Relaxed structures from a DFT study of S on As's site at the As core of the 90° Shockley partial in GaAs (F-43m)

They can include metastable forms and reference structures, such as a clean host or a free molecule. Learned potentials proposed many of the starting structures, and made any amorphous part.

The defect in the dipole's cell (As287Ga288S, charge -3), relaxed in r2SCAN:
576
Lattice="19.6274 -19.6999 0.0151 21.968 19.6999 -0.0305 0 0 16.0337" pbc="T T T"
As 20.429 -16.834 0.019
Ga 22.715 -16 0.017
As 15.655 -13.573 0.014
As 22.62 -13.541 0.011
Ga 17.973 -12.737 0.014
As 10.976 -10.292 0.017
As 17.958 -10.271 0.011
Ga 20.277 -9.446 0.008
As 20.318 -6.987 0.008
Ga 15.698 -6.154 0.003
Ga 22.636 -6.155 0.004
Ga 29.501 -6.184 0.004
Ga 8.603 -6.125 0.018
As 29.57 -3.751 0.005
As 36.236 -3.779 0.028
As 8.513 -3.665 0.021
As 15.828 -3.695 -0.002
As 22.753 -3.699 0.006
Ga 3.824 -2.869 0.018
Ga 18.188 -2.877 0.004
Ga 25.072 -2.862 0
As 38.2 -0.451 0.002
As 18.523 -0.431 0.004
As 25.356 -0.414 -0.004
Ga 35.826 0.258 0.029
Ga 1.13 0.407 0.029
Ga 20.845 0.414 -0.007
As 35.394 2.739 0
As 28.106 2.844 0.001
As 21.131 2.864 0
As 14.356 3.005 -0.008
Ga 30.529 3.573 0.027
Ga 23.465 3.698 0.003
Ga 37.69 3.656 -0.012
Ga 16.639 3.753 -0.001
As 30.579 6.073 0.007
As 16.71 6.188 -0.001
As 23.58 6.156 -0.002
Ga 32.925 6.9 -0.005
Ga 19.005 6.992 -0.006
Ga 25.913 6.972 0.004
As 19.027 9.437 -0.006
As 25.949 9.434 -0.003
Ga 14.431 10.237 0.003
Ga 21.325 10.263 -0.009
Ga 28.278 10.251 0.004
As 14.404 12.669 0.021
As 21.29 12.714 -0.012
As 28.254 12.718 -0.007
Ga 16.688 13.496 0
Ga 23.591 13.54 -0.013
As 23.492 15.993 -0.018
Ga 18.854 16.8 -0.007
Ga 31.852 -2.912 0.058
As 32.329 -0.547 0.089
As 3.473 -0.417 0.084
Ga 7.92 0.4 0.061
Ga 13.884 0.623 0.275
Ga 11.642 0.615 1.309
Ga 12.18 -6.064 1.944
As 12.243 -3.577 1.855
As 10.966 2.939 1.898
Ga 8.704 7.031 1.944
As 16.964 -16.84 2.014
Ga 19.262 -16.003 2.019
As 19.161 -13.545 2.015
As 26.047 -13.497 1.99
Ga 14.455 -12.773 2.02
Ga 21.465 -12.721 2.012
As 14.462 -10.283 2.011
As 21.436 -10.265 2.009
As 28.312 -10.238 1.984
Ga 30.623 -9.47 1.992
Ga 9.82 -9.413 2.024
Ga 16.793 -9.448 2.018
Ga 23.737 -9.429 2.008
As 16.837 -6.976 2.022
As 23.77 -6.979 2.006
As 30.621 -7.047 1.992
As 9.833 -6.914 2.016
Ga 19.173 -6.16 2.016
Ga 26.077 -6.16 1.998
Ga 32.899 -6.207 2.049
As 5.04 -3.673 2.03
As 19.3 -3.7 2.023
As 26.173 -3.711 1.997
Ga 21.638 -2.864 2.012
Ga 28.479 -2.892 1.993
Ga 35.141 -2.861 2.031
Ga 14.684 -2.816 1.982
As 28.765 -0.451 1.963
As 34.68 -0.486 2.038
As 21.919 -0.413 2.021
Ga 17.493 0.406 2.035
Ga 24.258 0.426 2.002
Ga 39.313 0.405 1.984
As 31.708 2.712 2.039
As 4.24 2.873 2.005
As 17.709 2.864 2.004
As 24.609 2.872 2.009
Ga 34.145 3.506 2.003
Ga 20.014 3.694 2.008
Ga 26.986 3.674 2.021
Ga 6.491 3.761 1.964
Ga 13.208 3.83 1.968
As 34.098 6.031 1.996
As 20.127 6.149 2
As 27.077 6.143 2.009
As 13.267 6.25 1.996
Ga 29.438 6.92 2.025
Ga 15.572 6.998 2
Ga 22.437 6.982 2.002
As 15.582 9.431 2.002
As 22.476 9.44 1.998
As 29.464 9.415 2.006
Ga 17.876 10.244 2
Ga 24.791 10.269 2
As 17.844 12.682 1.999
As 24.77 12.73 1.995
Ga 20.126 13.524 1.993
Ga 27.088 13.564 2
As 20.031 15.97 1.988
Ga 22.303 16.811 1.986
As 22.004 19.267 1.993
As 32.889 -3.786 2.093
Ga 7.357 -2.794 2.067
As 15.204 -0.403 2.063
Ga 31.179 0.243 2.112
Ga 4.666 0.424 2.072
As 7.05 -0.337 2.207
As 11.752 -0.363 3.635
Ga 11.194 -2.755 3.916
Ga 35.94 0.362 3.881
Ga 9.855 3.814 3.927
As 9.846 6.246 3.941
As 20.434 -16.829 4.026
Ga 22.724 -15.998 4.027
As 15.682 -13.551 4.019
As 22.617 -13.544 4.018
Ga 17.996 -12.725 4.02
Ga 24.907 -12.714 4.009
As 10.982 -10.282 4.024
As 17.972 -10.264 4.017
As 24.869 -10.268 4.008
Ga 27.165 -9.458 3.994
Ga 13.302 -9.405 4.006
Ga 20.289 -9.442 4.015
As 20.33 -6.985 4.014
As 27.168 -7.027 4.001
As 13.324 -6.911 3.986
Ga 29.477 -6.289 3.993
Ga 22.644 -6.151 4.01
Ga 15.679 -6.119 4.025
Ga 8.68 -6.013 4.027
As 29.484 -3.881 3.982
As 36.268 -3.765 4.008
As 15.774 -3.65 4.036
As 22.766 -3.698 4.01
As 8.708 -3.502 4.034
Ga 3.801 -2.878 4.023
Ga 18.156 -2.856 4.025
Ga 25.086 -2.869 4.002
As 3.47 -0.422 4.027
As 25.357 -0.421 4.004
As 38.273 -0.435 4.008
Ga 1.151 0.416 4.011
Ga 14.048 0.397 4.05
Ga 27.689 0.37 3.959
As 28.15 2.813 4.021
As 35.446 2.813 4.002
As 14.277 2.874 3.957
As 21.139 2.868 4.013
As 7.573 3.004 3.995
Ga 16.573 3.685 3.999
Ga 23.473 3.703 4.01
Ga 37.745 3.685 3.988
As 16.678 6.139 4
As 30.602 6.054 4.041
As 23.591 6.165 4.005
Ga 32.941 6.915 3.997
Ga 12.137 7.038 3.998
Ga 18.98 6.96 4.002
Ga 25.924 6.99 4.005
As 19.016 9.409 3.999
As 12.133 9.463 3.999
As 25.971 9.459 4.001
Ga 14.441 10.231 4.007
Ga 21.313 10.249 4.001
Ga 28.308 10.289 4.002
As 14.426 12.657 4.015
As 21.284 12.701 3.997
As 28.314 12.777 3.997
Ga 16.704 13.501 4.004
Ga 23.582 13.532 3.997
As 23.478 15.984 3.993
Ga 18.888 16.809 3.996
Ga 31.724 -3.013 4.105
As 18.495 -0.411 4.091
Ga 20.837 0.417 4.05
Ga 30.596 3.543 4.053
Ga 8.079 0.615 4.294
As 31.258 -0.618 4.516
Ga 10.315 0.607 5.333
As 28.955 -0.578 5.814
As 34.928 -0.464 5.91
As 10.938 2.934 5.909
As 16.971 -16.832 6.035
Ga 19.272 -16.002 6.036
As 19.164 -13.543 6.029
As 26.044 -13.496 6.028
Ga 14.504 -12.721 6.021
Ga 21.469 -12.722 6.026
As 21.436 -10.264 6.022
As 14.484 -10.248 6.009
As 28.313 -10.244 5.999
Ga 30.616 -9.454 6.02
Ga 9.821 -9.412 6.027
Ga 16.813 -9.434 6.02
Ga 23.737 -9.432 6.012
As 16.855 -6.971 6.014
As 23.767 -6.983 6.015
As 30.616 -7.028 6.019
As 9.832 -6.915 6.03
Ga 32.92 -6.264 6.038
Ga 19.189 -6.156 6.018
Ga 26.076 -6.177 6.007
Ga 12.177 -6.064 6.01
As 5.015 -3.701 6.019
As 19.318 -3.701 6.015
As 26.161 -3.733 6.01
As 12.229 -3.573 6.009
Ga 28.466 -2.963 5.969
Ga 21.657 -2.866 6.017
Ga 35.123 -2.927 5.99
Ga 7.319 -2.814 6.019
As 21.978 -0.419 6.03
Ga 24.306 0.428 6.018
Ga 39.359 0.419 6.002
As 4.232 2.879 6.022
As 17.682 2.863 6.012
As 24.619 2.877 6.012
Ga 13.227 3.727 5.971
Ga 20 3.685 6.009
Ga 26.988 3.686 5.993
Ga 34.256 3.656 6.015
Ga 6.494 3.763 6.024
As 20.118 6.143 6.007
As 34.155 6.129 6.007
As 13.253 6.177 5.988
As 27.077 6.153 6.008
Ga 29.433 6.942 6.018
Ga 8.708 7.019 5.963
Ga 15.554 6.97 6.003
Ga 22.43 6.976 6.004
As 15.577 9.409 6.007
As 22.472 9.433 6.004
As 29.462 9.43 6.01
Ga 17.875 10.225 6.002
Ga 24.786 10.259 6.002
As 17.854 12.665 5.995
As 24.761 12.716 6
Ga 20.133 13.523 6.003
Ga 27.076 13.545 5.994
As 20.045 15.973 5.999
Ga 22.319 16.82 6.005
As 22.063 19.283 6.016
As 32.897 -3.842 6.062
Ga 14.637 -2.786 6.062
As 6.766 -0.401 6.1
Ga 4.486 0.414 6.067
Ga 17.305 0.417 6.083
As 31.926 2.782 6.082
As 14.915 -0.333 6.205
Ga 32.649 0.387 6.243
As 10.207 -0.387 7.639
Ga 10.82 -2.778 7.917
Ga 27.896 0.402 7.91
Ga 35.955 0.359 7.927
Ga 9.869 3.783 7.929
As 20.435 -16.828 8.047
Ga 22.721 -15.995 8.04
As 15.676 -13.547 8.034
As 22.625 -13.536 8.032
Ga 17.994 -12.722 8.035
Ga 24.905 -12.669 8.021
As 10.982 -10.273 8.037
As 17.969 -10.258 8.03
As 24.882 -10.226 8.019
Ga 13.313 -9.433 8.018
Ga 20.288 -9.437 8.027
Ga 27.187 -9.417 8.003
As 13.355 -6.955 7.994
As 20.329 -6.977 8.027
As 27.213 -6.973 8.013
Ga 29.521 -6.175 8.023
Ga 8.603 -6.124 8.035
Ga 15.703 -6.148 8.022
Ga 22.649 -6.148 8.022
As 36.261 -3.798 7.982
As 8.513 -3.664 8.039
As 15.831 -3.69 8.017
As 22.775 -3.69 8.023
As 29.579 -3.726 8.012
Ga 3.831 -2.869 8.042
Ga 18.191 -2.873 8.023
Ga 25.101 -2.856 8.011
As 18.525 -0.427 8.023
As 25.491 -0.415 7.971
As 38.268 -0.443 8
Ga 20.849 0.416 8.013
As 28.18 2.85 7.979
As 35.446 2.803 8.023
As 7.629 2.884 8.005
As 21.131 2.867 8.013
As 14.352 3.005 8.008
Ga 30.605 3.575 8.045
Ga 23.465 3.702 8.006
Ga 37.752 3.688 8.02
Ga 16.634 3.756 8.015
As 30.604 6.076 8.018
As 9.839 6.218 7.963
As 16.707 6.19 8.012
As 23.578 6.159 8.01
Ga 32.942 6.928 8.012
Ga 12.136 7.003 7.991
Ga 19.003 6.991 8.011
Ga 25.91 6.975 8.007
As 12.132 9.435 8.001
As 19.028 9.434 8.011
As 25.949 9.437 8.008
Ga 14.439 10.209 8.014
Ga 21.326 10.261 8.009
Ga 28.277 10.257 8.01
As 14.423 12.637 8.029
As 21.296 12.712 8.009
As 28.254 12.723 8.005
Ga 16.707 13.468 7.993
Ga 23.596 13.54 8.008
As 23.5 15.993 8.009
Ga 18.879 16.794 7.997
Ga 31.908 -3.027 8.122
As 3.492 -0.416 8.12
Ga 1.159 0.415 8.08
Ga 7.918 0.401 8.081
Ga 13.879 0.623 8.293
As 32.492 -0.645 8.518
Ga 11.64 0.615 9.328
As 34.717 -0.614 9.781
As 12.243 -3.575 9.873
As 10.965 2.937 9.915
As 19.163 -13.543 10.04
As 26.048 -13.495 10.01
Ga 14.457 -12.775 10.039
Ga 21.468 -12.717 10.035
As 14.462 -10.284 10.031
As 21.441 -10.26 10.03
As 28.309 -10.237 10.006
Ga 30.614 -9.469 10.019
Ga 9.821 -9.408 10.044
Ga 16.794 -9.448 10.036
Ga 23.744 -9.422 10.027
As 16.839 -6.976 10.04
As 23.781 -6.971 10.025
As 30.608 -7.041 10.027
As 9.834 -6.91 10.035
Ga 19.177 -6.158 10.033
Ga 12.181 -6.061 9.964
Ga 26.09 -6.148 10.017
As 19.308 -3.697 10.039
As 26.193 -3.696 10.018
Ga 35.146 -3.022 9.995
Ga 21.649 -2.86 10.025
Ga 28.508 -2.896 10.024
Ga 14.683 -2.815 10
As 21.961 -0.411 10.017
As 28.799 -0.446 10.007
Ga 17.49 0.409 10.05
Ga 24.323 0.422 9.979
Ga 39.282 0.408 10.034
As 4.243 2.873 10.029
As 17.708 2.868 10.019
As 24.617 2.873 10.001
Ga 34.142 3.515 10.029
Ga 20.013 3.697 10.021
Ga 26.988 3.673 9.994
Ga 6.493 3.763 9.985
Ga 13.207 3.828 9.986
As 34.094 6.035 10.014
As 27.078 6.144 10.003
As 13.268 6.247 10.014
As 20.125 6.153 10.017
Ga 29.43 6.946 10.015
Ga 8.704 7.031 9.965
Ga 15.575 6.99 10.018
Ga 22.436 6.983 10.016
As 15.585 9.42 10.021
As 22.476 9.44 10.016
As 29.46 9.432 10.01
Ga 17.877 10.241 10.015
Ga 24.792 10.267 10.015
As 17.844 12.681 10.012
As 24.771 12.727 10.015
Ga 20.127 13.521 10.011
Ga 27.089 13.563 10.018
As 20.028 15.969 10.006
Ga 22.302 16.812 10.007
As 21.982 19.268 10.023
As 16.971 -16.836 10.052
Ga 19.272 -15.999 10.051
Ga 32.918 -6.321 10.074
As 32.911 -3.911 10.124
As 5.042 -3.675 10.053
Ga 7.359 -2.795 10.088
As 15.203 -0.402 10.079
Ga 4.675 0.425 10.104
As 31.685 2.743 10.111
As 7.056 -0.338 10.232
Ga 31.108 0.32 10.237
As 11.753 -0.363 11.654
Ga 11.195 -2.755 11.934
Ga 9.857 3.812 11.946
Ga 22.729 -15.993 12.048
As 15.651 -13.586 12.042
As 22.622 -13.538 12.038
Ga 17.973 -12.745 12.042
Ga 24.913 -12.701 12.029
As 10.979 -10.29 12.043
As 17.961 -10.28 12.035
As 24.881 -10.25 12.028
Ga 13.297 -9.413 12.027
Ga 20.281 -9.449 12.033
Ga 27.178 -9.427 12.016
As 20.328 -6.99 12.031
As 27.195 -6.985 12.024
As 13.323 -6.917 12.004
Ga 29.502 -6.205 12.033
Ga 15.676 -6.122 12.042
Ga 22.645 -6.149 12.027
Ga 8.681 -6.013 12.046
As 29.536 -3.764 12.04
As 36.249 -3.777 12.037
As 22.773 -3.695 12.024
Ga 3.796 -2.88 12.043
Ga 18.156 -2.857 12.038
Ga 25.096 -2.859 12.024
As 38.083 -0.454 11.966
As 3.457 -0.424 12.047
As 25.375 -0.409 12.008
Ga 1.132 0.411 12.039
Ga 20.849 0.415 12.045
Ga 27.701 0.428 12.01
As 35.378 2.761 12.024
As 14.28 2.873 11.974
As 21.143 2.867 12.02
As 28.104 2.864 12.024
As 7.576 3.002 12.013
Ga 37.705 3.645 12.018
Ga 16.576 3.686 12.018
Ga 23.478 3.699 12.014
As 16.679 6.14 12.022
As 30.571 6.117 12.037
As 9.846 6.243 11.959
As 23.592 6.161 12.015
Ga 32.931 6.905 12.026
Ga 12.136 7.033 12.015
Ga 18.98 6.964 12.021
Ga 25.927 6.982 12.013
As 19.012 9.415 12.021
As 12.132 9.456 12.017
As 25.972 9.453 12.014
Ga 14.447 10.202 12.034
Ga 21.312 10.249 12.019
Ga 28.306 10.291 12.017
As 21.279 12.702 12.018
As 28.314 12.777 12.014
Ga 16.698 13.49 12.019
Ga 23.579 13.529 12.016
As 23.472 15.982 12.014
Ga 18.863 16.805 12.003
As 20.44 -16.83 12.051
As 15.774 -3.653 12.051
As 8.71 -3.503 12.053
Ga 31.821 -2.991 12.105
S 32.013 -0.65 12.127
As 18.503 -0.411 12.096
Ga 35.643 0.29 12.075
Ga 14.05 0.397 12.066
Ga 30.506 3.643 12.082
As 14.433 12.619 12.056
Ga 8.086 0.615 12.315
Ga 10.319 0.608 13.352
As 10.942 2.934 13.926
As 16.944 -16.854 14.05
Ga 19.25 -16.016 14.049
As 19.152 -13.555 14.046
As 26.045 -13.495 14.045
Ga 14.443 -12.787 14.043
Ga 21.459 -12.726 14.042
As 14.457 -10.294 14.026
As 21.433 -10.267 14.038
As 28.312 -10.243 14.015
Ga 16.79 -9.461 14.036
Ga 30.612 -9.452 14.032
Ga 9.82 -9.416 14.047
Ga 23.737 -9.426 14.028
As 16.842 -6.992 14.03
As 23.771 -6.974 14.032
As 30.609 -7.027 14.038
As 9.832 -6.918 14.047
Ga 19.177 -6.168 14.032
Ga 12.176 -6.066 14.027
Ga 26.079 -6.15 14.029
As 5.015 -3.705 14.036
As 19.309 -3.71 14.027
As 26.177 -3.701 14.034
As 12.231 -3.575 14.025
Ga 21.648 -2.872 14.027
Ga 28.485 -2.883 14.049
Ga 7.317 -2.815 14.035
As 21.962 -0.424 14.033
As 28.768 -0.444 14.005
Ga 24.282 0.429 14.02
Ga 39.225 0.381 13.996
As 31.666 2.697 14.038
As 4.237 2.877 14.039
As 17.688 2.862 14.028
As 24.6 2.877 14.028
Ga 34.106 3.482 14.045
Ga 13.231 3.726 13.988
Ga 20.007 3.683 14.023
Ga 26.959 3.695 14.035
Ga 6.497 3.763 14.041
As 34.086 6.014 14.025
As 20.122 6.142 14.023
As 13.256 6.175 14.004
As 27.068 6.159 14.027
Ga 8.708 7.019 13.979
Ga 15.557 6.969 14.027
Ga 22.436 6.971 14.021
Ga 29.419 6.958 14.045
As 15.578 9.407 14.04
As 22.473 9.429 14.02
As 29.455 9.44 14.029
Ga 17.87 10.238 14.024
Ga 24.789 10.252 14.019
As 17.837 12.681 14.028
As 24.76 12.711 14.016
Ga 20.119 13.53 14.02
Ga 27.075 13.54 14.013
As 20.018 15.98 14.017
Ga 22.294 16.821 14.016
As 21.978 19.278 14.006
Ga 32.904 -6.247 14.051
As 32.916 -3.836 14.092
Ga 35.155 -2.9 14.052
Ga 14.639 -2.787 14.078
As 34.643 -0.543 14.103
As 6.766 -0.403 14.115
Ga 31.148 0.218 14.15
Ga 4.487 0.412 14.079
Ga 17.313 0.416 14.094
As 14.92 -0.334 14.219
As 10.209 -0.388 15.656
Ga 10.821 -2.779 15.932
Ga 9.871 3.784 15.945
Ga 24.9 -12.674 16.036
As 24.876 -10.232 16.034
Ga 13.304 -9.445 16.032
Ga 27.179 -9.423 16.019
As 13.352 -6.964 16.009
As 27.199 -6.983 16.028
Ga 27.692 0.405 16.007
As 7.631 2.884 16.02
As 9.841 6.219 15.977
Ga 12.138 7.004 16.004
As 12.134 9.434 16.009
